Relaxed structures: P-6m2 GaSe(0001) on P21/c LaVO4(010)

7 cells of GaSe(0001) on 2 of LaVO4(010), with [10-10] along [100]; the film is strained by +4.0% and +2.0% in the plane and −1.8% along its normal. The learned potential PET-MAD placed the film on the substrate, for up to three pairs of terminations. DFT then relaxed up to 6 Å on each side of the interface, with the rest of the substrate held and the rest of the film rigid, and the same atoms of each slab alone.

The interface (56 Ga, 20 La, 80 O, 56 Se and 20 V atoms), relaxed in r2SCAN+rVV10:
232
Lattice="6.707 0 0 3.0819 13.5573 0 0 0 64" pbc="T T F"
O 4.454 5.15 7.754
O 9.348 11.929 7.754
O 6.929 6.565 8.318
O 5.116 13.344 8.318
V 5.796 5.399 8.777
V 3.983 12.177 8.777
La 2.387 5.332 8.891
La 7.282 12.11 8.891
O 2.453 2.802 8.983
O 6.85 4.057 9.046
O 7.347 9.58 8.983
O 5.037 10.835 9.046
O 4.662 0.905 9.387
O 2.85 7.684 9.387
V 3.544 2.06 10.04
V 8.439 8.839 10.04
La 6.923 1.865 10.14
La 5.111 8.644 10.14
O 5.062 6.028 10.215
O 3.25 12.807 10.215
O 4.634 3.218 10.611
O 2.821 9.997 10.611
O 2.47 1.496 11.27
O 2.429 5.22 11.281
O 7.365 8.274 11.27
O 7.324 11.998 11.281
O 6.993 3.504 12.003
O 5.18 10.282 12.003
O 6.534 0.804 12.408
La 4.691 4.907 12.39
O 4.721 7.582 12.408
La 2.878 11.685 12.39
V 1.301 4.756 12.497
V 6.195 11.535 12.497
O 6.896 5.952 12.939
O 5.083 12.73 12.939
O 4.477 2.595 13.3
O 2.665 9.374 13.3
V 5.573 1.352 13.708
V 3.76 8.131 13.708
La 2.255 1.513 13.77
O 2.265 4.159 13.778
La 7.15 8.291 13.77
O 7.159 10.938 13.778
O 4.495 0.11 14.134
O 2.682 6.889 14.134
O 6.733 1.734 14.924
O 4.868 5.045 14.888
O 4.921 8.512 14.924
O 3.056 11.824 14.888
O 7.107 6.669 15.678
O 5.294 13.447 15.678
O 2.63 2.619 16.034
La 2.639 5.266 16.043
O 7.524 9.398 16.034
La 7.534 12.044 16.043
V 6.029 5.427 16.104
V 4.216 12.205 16.104
O 7.124 4.183 16.512
O 5.312 10.962 16.512
O 4.677 0.794 16.929
O 2.865 7.573 16.929
V 3.582 2.037 17.337
V 8.476 8.816 17.337
La 6.899 1.877 17.398
O 5.077 6.009 17.407
La 5.086 8.655 17.398
O 3.265 12.787 17.407
O 4.659 3.279 17.763
O 2.847 10.058 17.763
O 2.474 5.123 18.517
O 7.368 11.902 18.517
O 2.421 1.656 18.553
O 7.315 8.434 18.553
O 6.942 3.499 19.307
O 5.13 10.278 19.307
O 6.524 0.77 19.663
V 1.313 4.741 19.733
La 4.703 4.902 19.672
O 4.712 7.549 19.663
V 6.207 11.52 19.733
La 2.89 11.681 19.672
O 6.929 5.988 20.1
O 5.112 12.763 20.099
O 4.426 2.553 20.488
O 2.63 9.334 20.508
V 5.542 1.36 20.939
V 3.749 8.135 20.948
La 2.208 1.504 21.019
O 2.261 4.194 21.044
La 7.133 8.287 21.035
O 7.154 10.976 21.047
O 4.542 0.091 21.433
O 2.753 6.856 21.412
O 6.651 1.818 22.173
O 4.952 4.876 22.191
O 4.881 8.586 22.174
O 3.119 11.655 22.204
O 7.119 6.586 22.831
O 5.275 13.356 22.827
O 2.592 2.607 23.16
O 7.517 9.431 23.211
La 2.711 5.21 23.297
La 7.561 12.02 23.303
V 6.031 5.437 23.425
V 4.189 12.217 23.438
O 7.133 4.272 24.099
O 5.314 11.066 24.108
O 2.706 7.467 24.238
O 4.395 0.692 24.399
O 4.964 6.178 24.501
O 3.107 12.978 24.498
V 3.313 2.024 24.605
La 6.586 1.951 24.594
La 4.894 8.709 24.586
V 8.315 8.751 24.586
O 4.381 3.257 25.044
O 2.695 9.932 25.114
O 1.981 1.793 25.649
O 7.016 8.368 25.616
Se 2.493 3.882 27.947
Se 5.802 5.775 27.921
Se 9.014 11.591 27.945
Se 5.896 1.899 27.978
Se 2.436 7.709 27.982
Se 5.674 9.676 28.005
Se 5.654 13.491 27.953
Ga 3.606 1.919 29.031
Ga 6.872 7.715 29.027
Ga 6.979 3.889 29.058
Ga 3.59 5.79 29.081
Ga 3.449 9.682 29.087
Ga 6.806 11.624 29.089
Ga 3.422 13.498 29.061
Ga 3.642 1.915 31.485
Ga 6.955 3.852 31.499
Ga 3.571 5.789 31.507
Ga 6.881 7.725 31.48
Ga 3.479 9.664 31.511
Ga 6.803 11.59 31.513
Ga 3.411 13.533 31.5
Se 5.878 1.903 32.602
Se 2.486 3.84 32.602
Se 5.8 5.776 32.602
Se 2.408 7.713 32.602
Se 5.723 9.65 32.602
Se 9.037 11.586 32.602
Se 5.645 13.523 32.602
Se 1.408 1.889 35.817
Se 4.723 3.826 35.817
Se 1.33 5.763 35.817
Se 4.645 7.7 35.817
Se 7.96 9.636 35.817
Se 4.568 11.573 35.817
Se 7.882 13.51 35.817
Ga 5.879 1.9 36.926
Ga 2.487 3.837 36.926
Ga 5.802 5.774 36.926
Ga 2.41 7.71 36.926
Ga 5.724 9.647 36.926
Ga 9.039 11.584 36.926
Ga 5.647 13.521 36.926
Ga 5.878 1.904 39.362
Ga 2.486 3.841 39.362
Ga 5.801 5.778 39.362
Ga 2.409 7.714 39.362
Ga 5.723 9.651 39.362
Ga 9.038 11.588 39.362
Ga 5.646 13.525 39.362
Se 1.408 1.893 40.473
Se 4.722 3.83 40.473
Se 1.33 5.766 40.473
Se 4.645 7.703 40.473
Se 7.96 9.64 40.473
Se 4.567 11.577 40.473
Se 7.882 13.514 40.473
Se 5.878 1.899 43.686
Se 2.485 3.836 43.686
Se 5.8 5.773 43.686
Se 2.408 7.709 43.686
Se 5.723 9.646 43.686
Se 9.037 11.583 43.686
Se 5.645 13.52 43.686
Ga 3.642 1.909 44.794
Ga 6.957 3.846 44.794
Ga 3.564 5.782 44.794
Ga 6.879 7.719 44.794
Ga 3.487 9.656 44.794
Ga 6.802 11.593 44.794
Ga 3.409 13.53 44.794
Ga 3.642 1.913 47.228
Ga 6.957 3.85 47.228
Ga 3.564 5.787 47.228
Ga 6.879 7.723 47.228
Ga 3.487 9.66 47.228
Ga 6.801 11.597 47.228
Ga 3.409 13.534 47.228
Se 5.878 1.903 48.336
Se 2.486 3.84 48.336
Se 5.8 5.776 48.336
Se 2.408 7.713 48.336
Se 5.723 9.65 48.336
Se 9.037 11.586 48.336
Se 5.645 13.523 48.336
Se 1.408 1.889 51.551
Se 4.723 3.826 51.551
Se 1.33 5.763 51.551
Se 4.645 7.7 51.551
Se 7.96 9.636 51.551
Se 4.568 11.573 51.551
Se 7.882 13.51 51.551
Ga 5.878 1.901 52.66
Ga 2.486 3.837 52.66
Ga 5.801 5.774 52.66
Ga 2.409 7.711 52.66
Ga 5.723 9.648 52.66
Ga 9.038 11.585 52.66
Ga 5.646 13.521 52.66
Ga 5.881 1.903 55.105
Ga 2.489 3.84 55.105
Ga 5.804 5.777 55.105
Ga 2.411 7.713 55.105
Ga 5.726 9.65 55.105
Ga 9.041 11.587 55.105
Ga 5.648 13.524 55.105
Se 1.409 1.892 56.218
Se 4.724 3.829 56.218
Se 1.331 5.765 56.218
Se 4.646 7.702 56.218
Se 7.961 9.639 56.218
Se 4.569 11.576 56.218
Se 7.883 13.512 56.218

The strained slab of P-6m2 GaSe(0001) alone (56 Ga and 56 Se atoms), relaxed in r2SCAN+rVV10:
112
Lattice="6.707 0 0 3.0819 13.5573 0 0 0 43.2" pbc="T T F"
Se 5.876 1.9 7.459
Se 2.484 3.837 7.459
Se 5.799 5.774 7.459
Se 2.406 7.711 7.459
Se 5.721 9.647 7.459
Se 9.036 11.584 7.459
Se 5.644 13.521 7.459
Ga 3.639 1.91 8.57
Ga 6.954 3.847 8.57
Ga 3.562 5.784 8.57
Ga 6.876 7.72 8.57
Ga 3.484 9.657 8.57
Ga 6.799 11.594 8.57
Ga 3.406 13.531 8.57
Ga 3.644 1.909 11.013
Ga 6.959 3.846 11.013
Ga 3.567 5.783 11.013
Ga 6.881 7.72 11.013
Ga 3.489 9.656 11.013
Ga 6.804 11.593 11.013
Ga 3.411 13.53 11.013
Se 5.88 1.9 12.125
Se 2.488 3.837 12.125
Se 5.803 5.773 12.125
Se 2.41 7.71 12.125
Se 5.725 9.647 12.125
Se 9.04 11.584 12.125
Se 5.647 13.52 12.125
Se 1.41 1.886 15.339
Se 4.725 3.823 15.339
Se 1.333 5.76 15.339
Se 4.647 7.697 15.339
Se 7.962 9.633 15.339
Se 4.57 11.57 15.339
Se 7.885 13.507 15.339
Ga 5.882 1.897 16.449
Ga 2.489 3.834 16.449
Ga 5.804 5.771 16.449
Ga 2.412 7.707 16.449
Ga 5.726 9.644 16.449
Ga 9.041 11.581 16.449
Ga 5.649 13.518 16.449
Ga 5.881 1.901 18.885
Ga 2.488 3.838 18.885
Ga 5.803 5.775 18.885
Ga 2.411 7.711 18.885
Ga 5.725 9.648 18.885
Ga 9.04 11.585 18.885
Ga 5.648 13.522 18.885
Se 1.41 1.89 19.996
Se 4.725 3.827 19.996
Se 1.332 5.763 19.996
Se 4.647 7.7 19.996
Se 7.962 9.637 19.996
Se 4.569 11.574 19.996
Se 7.884 13.511 19.996
Se 5.88 1.896 23.209
Se 2.488 3.833 23.209
Se 5.802 5.77 23.209
Se 2.41 7.706 23.209
Se 5.725 9.643 23.209
Se 9.039 11.58 23.209
Se 5.647 13.517 23.209
Ga 3.644 1.906 24.316
Ga 6.959 3.843 24.316
Ga 3.567 5.779 24.316
Ga 6.881 7.716 24.316
Ga 3.489 9.653 24.316
Ga 6.804 11.59 24.316
Ga 3.411 13.527 24.316
Ga 3.644 1.91 26.751
Ga 6.959 3.847 26.751
Ga 3.566 5.784 26.751
Ga 6.881 7.721 26.751
Ga 3.489 9.657 26.751
Ga 6.803 11.594 26.751
Ga 3.411 13.531 26.751
Se 5.88 1.9 27.859
Se 2.488 3.837 27.859
Se 5.803 5.773 27.859
Se 2.41 7.71 27.859
Se 5.725 9.647 27.859
Se 9.04 11.584 27.859
Se 5.647 13.52 27.859
Se 1.41 1.886 31.074
Se 4.725 3.823 31.074
Se 1.333 5.76 31.074
Se 4.647 7.697 31.074
Se 7.962 9.633 31.074
Se 4.57 11.57 31.074
Se 7.885 13.507 31.074
Ga 5.881 1.898 32.183
Ga 2.488 3.834 32.183
Ga 5.803 5.771 32.183
Ga 2.411 7.708 32.183
Ga 5.726 9.645 32.183
Ga 9.04 11.582 32.183
Ga 5.648 13.518 32.183
Ga 5.883 1.9 34.628
Ga 2.491 3.837 34.628
Ga 5.806 5.774 34.628
Ga 2.414 7.71 34.628
Ga 5.728 9.647 34.628
Ga 9.043 11.584 34.628
Ga 5.651 13.521 34.628
Se 1.411 1.889 35.741
Se 4.726 3.826 35.741
Se 1.334 5.762 35.741
Se 4.648 7.699 35.741
Se 7.963 9.636 35.741
Se 4.571 11.573 35.741
Se 7.885 13.509 35.741

The interface (56 Ga, 20 La, 80 O, 56 Se and 20 V atoms), relaxed in r2SCAN+rVV10:
232
Lattice="6.707 0 0 3.0819 13.5573 0 0 0 64" pbc="T T F"
O 4.454 5.15 7.755
O 9.348 11.929 7.755
O 6.929 6.565 8.319
O 5.116 13.344 8.319
V 5.796 5.399 8.777
V 3.983 12.177 8.777
La 2.387 5.332 8.891
La 7.282 12.11 8.891
O 2.453 2.802 8.983
O 6.85 4.057 9.046
O 7.347 9.58 8.983
O 5.037 10.835 9.046
O 4.662 0.905 9.388
O 2.85 7.684 9.388
V 3.544 2.06 10.041
V 8.439 8.839 10.041
La 6.923 1.865 10.141
La 5.111 8.644 10.141
O 5.062 6.028 10.216
O 3.25 12.807 10.216
O 4.634 3.218 10.611
O 2.821 9.997 10.611
O 2.47 1.496 11.271
O 2.429 5.22 11.282
O 7.365 8.274 11.271
O 7.324 11.998 11.282
O 6.993 3.504 12.003
O 5.18 10.282 12.003
O 6.534 0.804 12.409
La 4.691 4.907 12.391
O 4.721 7.582 12.409
La 2.878 11.685 12.391
V 1.301 4.756 12.498
V 6.195 11.535 12.498
O 6.896 5.952 12.94
O 5.083 12.73 12.94
O 4.477 2.595 13.301
O 2.665 9.374 13.301
V 5.573 1.352 13.709
V 3.76 8.131 13.709
La 2.255 1.513 13.77
O 2.265 4.159 13.778
La 7.15 8.291 13.77
O 7.159 10.938 13.778
O 4.495 0.11 14.135
O 2.682 6.889 14.135
O 6.733 1.734 14.925
O 4.868 5.045 14.889
O 4.921 8.512 14.925
O 3.056 11.824 14.889
O 7.107 6.669 15.679
O 5.294 13.447 15.679
O 2.63 2.619 16.035
La 2.639 5.266 16.043
O 7.524 9.398 16.035
La 7.534 12.044 16.043
V 6.029 5.427 16.105
V 4.216 12.205 16.105
O 7.124 4.183 16.512
O 5.312 10.962 16.512
O 4.677 0.794 16.93
O 2.865 7.573 16.93
V 3.582 2.037 17.337
V 8.476 8.816 17.337
La 6.899 1.877 17.399
O 5.077 6.009 17.407
La 5.086 8.655 17.399
O 3.265 12.787 17.407
O 4.659 3.279 17.764
O 2.847 10.058 17.764
O 2.474 5.123 18.517
O 7.368 11.902 18.517
O 2.421 1.656 18.554
O 7.315 8.434 18.554
O 6.942 3.499 19.308
O 5.13 10.278 19.308
O 6.524 0.77 19.664
V 1.313 4.741 19.734
La 4.703 4.902 19.672
O 4.712 7.549 19.664
V 6.207 11.52 19.734
La 2.89 11.681 19.672
O 6.929 5.988 20.1
O 5.111 12.763 20.099
O 4.422 2.553 20.488
O 2.628 9.334 20.508
V 5.539 1.36 20.938
V 3.749 8.136 20.948
La 2.204 1.504 21.017
O 2.261 4.196 21.046
La 7.132 8.289 21.035
O 7.154 10.977 21.048
O 4.541 0.09 21.432
O 2.755 6.857 21.416
O 6.647 1.82 22.172
O 4.954 4.875 22.192
O 4.88 8.591 22.173
O 3.118 11.657 22.207
O 7.119 6.588 22.829
O 5.277 13.355 22.824
O 2.573 2.604 23.16
O 7.512 9.433 23.211
La 2.715 5.211 23.303
La 7.56 12.024 23.305
V 6.031 5.442 23.425
V 4.188 12.221 23.439
O 7.133 4.28 24.106
O 5.313 11.071 24.113
O 2.7 7.471 24.243
O 4.393 0.702 24.399
O 4.962 6.187 24.497
O 3.106 12.988 24.496
V 3.306 2.031 24.603
La 6.586 1.96 24.591
La 4.89 8.715 24.585
V 8.31 8.756 24.587
O 4.367 3.276 25.027
O 2.689 9.941 25.111
O 7.011 8.377 25.618
O 1.979 1.8 25.651
Se 2.477 3.892 27.945
Se 5.784 5.784 27.921
Se 8.996 11.6 27.943
Se 5.878 1.909 27.975
Se 2.419 7.718 27.982
Se 5.656 9.684 28.003
Se 5.636 13.499 27.951
Ga 3.589 1.927 29.029
Ga 6.855 7.724 29.026
Ga 6.962 3.898 29.056
Ga 3.572 5.799 29.081
Ga 3.431 9.691 29.086
Ga 6.788 11.632 29.088
Ga 3.404 13.507 29.059
Ga 3.625 1.925 31.483
Ga 6.937 3.862 31.498
Ga 3.554 5.799 31.506
Ga 6.863 7.735 31.479
Ga 3.462 9.674 31.51
Ga 6.785 11.6 31.512
Ga 3.393 13.543 31.498
Se 5.86 1.913 32.601
Se 2.468 3.849 32.601
Se 5.783 5.786 32.601
Se 2.39 7.723 32.601
Se 5.705 9.66 32.601
Se 9.02 11.596 32.601
Se 5.627 13.533 32.601
Se 3.623 1.919 35.814
Se 6.938 3.856 35.814
Se 3.546 5.792 35.814
Se 6.86 7.729 35.814
Se 3.468 9.666 35.814
Se 6.783 11.602 35.814
Se 3.39 13.539 35.814
Ga 1.388 1.929 36.922
Ga 4.702 3.865 36.922
Ga 8.017 5.802 36.922
Ga 4.625 7.739 36.922
Ga 7.939 9.676 36.922
Ga 4.547 11.613 36.922
Ga 7.862 13.549 36.922
Ga 1.387 1.933 39.356
Ga 4.702 3.87 39.356
Ga 8.017 5.806 39.356
Ga 4.625 7.743 39.356
Ga 7.939 9.68 39.356
Ga 4.547 11.617 39.356
Ga 7.862 13.553 39.356
Se 3.624 1.922 40.464
Se 6.938 3.859 40.464
Se 3.546 5.796 40.464
Se 6.861 7.733 40.464
Se 3.468 9.669 40.464
Se 6.783 11.606 40.464
Se 3.391 13.543 40.464
Se 5.861 1.909 43.679
Se 2.468 3.846 43.679
Se 5.783 5.783 43.679
Se 2.391 7.719 43.679
Se 5.705 9.656 43.679
Se 9.02 11.593 43.679
Se 5.628 13.53 43.679
Ga 3.625 1.92 44.789
Ga 6.94 3.857 44.789
Ga 3.547 5.793 44.789
Ga 6.862 7.73 44.789
Ga 3.47 9.667 44.789
Ga 6.785 11.604 44.789
Ga 3.392 13.54 44.789
Ga 3.624 1.924 47.225
Ga 6.939 3.861 47.225
Ga 3.546 5.797 47.225
Ga 6.861 7.734 47.225
Ga 3.469 9.671 47.225
Ga 6.784 11.608 47.225
Ga 3.391 13.544 47.225
Se 5.86 1.913 48.336
Se 2.468 3.849 48.336
Se 5.783 5.786 48.336
Se 2.39 7.723 48.336
Se 5.705 9.66 48.336
Se 9.02 11.596 48.336
Se 5.627 13.533 48.336
Se 3.623 1.919 51.548
Se 6.938 3.856 51.548
Se 3.546 5.792 51.548
Se 6.86 7.729 51.548
Se 3.468 9.666 51.548
Se 6.783 11.602 51.548
Se 3.39 13.539 51.548
Ga 1.387 1.93 52.658
Ga 4.701 3.867 52.658
Ga 8.016 5.803 52.658
Ga 4.624 7.74 52.658
Ga 7.939 9.677 52.658
Ga 4.546 11.614 52.658
Ga 7.861 13.551 52.658
Ga 1.389 1.934 55.103
Ga 4.703 3.87 55.103
Ga 8.018 5.807 55.103
Ga 4.626 7.744 55.103
Ga 7.94 9.681 55.103
Ga 4.548 11.617 55.103
Ga 7.863 13.554 55.103
Se 3.623 1.922 56.215
Se 6.938 3.859 56.215
Se 3.546 5.796 56.215
Se 6.86 7.732 56.215
Se 3.468 9.669 56.215
Se 6.783 11.606 56.215
Se 3.391 13.543 56.215

The strained slab of P-6m2 GaSe(0001) alone (56 Ga and 56 Se atoms), relaxed in r2SCAN+rVV10:
112
Lattice="6.707 0 0 3.0819 13.5573 0 0 0 43.2" pbc="T T F"
Se 5.857 1.909 7.459
Se 2.465 3.846 7.459
Se 5.78 5.783 7.459
Se 2.387 7.72 7.459
Se 5.702 9.656 7.459
Se 9.017 11.593 7.459
Se 5.625 13.53 7.459
Ga 3.62 1.919 8.571
Ga 6.935 3.856 8.571
Ga 3.543 5.793 8.571
Ga 6.857 7.729 8.571
Ga 3.465 9.666 8.571
Ga 6.78 11.603 8.571
Ga 3.387 13.54 8.571
Ga 3.626 1.919 11.014
Ga 6.941 3.856 11.014
Ga 3.548 5.793 11.014
Ga 6.863 7.729 11.014
Ga 3.471 9.666 11.014
Ga 6.785 11.603 11.014
Ga 3.393 13.54 11.014
Se 5.862 1.909 12.127
Se 2.469 3.846 12.127
Se 5.784 5.783 12.127
Se 2.392 7.72 12.127
Se 5.707 9.656 12.127
Se 9.021 11.593 12.127
Se 5.629 13.53 12.127
Se 3.625 1.916 15.34
Se 6.939 3.852 15.34
Se 3.547 5.789 15.34
Se 6.862 7.726 15.34
Se 3.47 9.663 15.34
Se 6.784 11.599 15.34
Se 3.392 13.536 15.34
Ga 1.389 1.926 16.447
Ga 4.704 3.862 16.447
Ga 8.018 5.799 16.447
Ga 4.626 7.736 16.447
Ga 7.941 9.673 16.447
Ga 4.549 11.609 16.447
Ga 7.863 13.546 16.447
Ga 1.389 1.93 18.882
Ga 4.704 3.867 18.882
Ga 8.018 5.803 18.882
Ga 4.626 7.74 18.882
Ga 7.941 9.677 18.882
Ga 4.548 11.614 18.882
Ga 7.863 13.55 18.882
Se 3.625 1.919 19.99
Se 6.94 3.856 19.99
Se 3.547 5.793 19.99
Se 6.862 7.73 19.99
Se 3.47 9.666 19.99
Se 6.784 11.603 19.99
Se 3.392 13.54 19.99
Se 5.862 1.906 23.205
Se 2.47 3.843 23.205
Se 5.785 5.779 23.205
Se 2.392 7.716 23.205
Se 5.707 9.653 23.205
Se 9.022 11.59 23.205
Se 5.629 13.527 23.205
Ga 3.627 1.917 24.315
Ga 6.941 3.853 24.315
Ga 3.549 5.79 24.315
Ga 6.864 7.727 24.315
Ga 3.471 9.664 24.315
Ga 6.786 11.6 24.315
Ga 3.394 13.537 24.315
Ga 3.625 1.921 26.751
Ga 6.94 3.857 26.751
Ga 3.548 5.794 26.751
Ga 6.863 7.731 26.751
Ga 3.47 9.668 26.751
Ga 6.785 11.604 26.751
Ga 3.393 13.541 26.751
Se 5.862 1.909 27.861
Se 2.469 3.846 27.861
Se 5.784 5.783 27.861
Se 2.392 7.72 27.861
Se 5.707 9.656 27.861
Se 9.021 11.593 27.861
Se 5.629 13.53 27.861
Se 3.625 1.916 31.074
Se 6.939 3.852 31.074
Se 3.547 5.789 31.074
Se 6.862 7.726 31.074
Se 3.47 9.663 31.074
Se 6.784 11.599 31.074
Se 3.392 13.536 31.074
Ga 1.388 1.927 32.184
Ga 4.703 3.864 32.184
Ga 8.018 5.8 32.184
Ga 4.625 7.737 32.184
Ga 7.94 9.674 32.184
Ga 4.548 11.611 32.184
Ga 7.862 13.547 32.184
Ga 1.39 1.93 34.628
Ga 4.705 3.867 34.628
Ga 8.019 5.804 34.628
Ga 4.627 7.741 34.628
Ga 7.942 9.677 34.628
Ga 4.55 11.614 34.628
Ga 7.864 13.551 34.628
Se 3.625 1.919 35.741
Se 6.94 3.856 35.741
Se 3.547 5.793 35.741
Se 6.862 7.729 35.741
Se 3.47 9.666 35.741
Se 6.784 11.603 35.741
Se 3.392 13.54 35.741
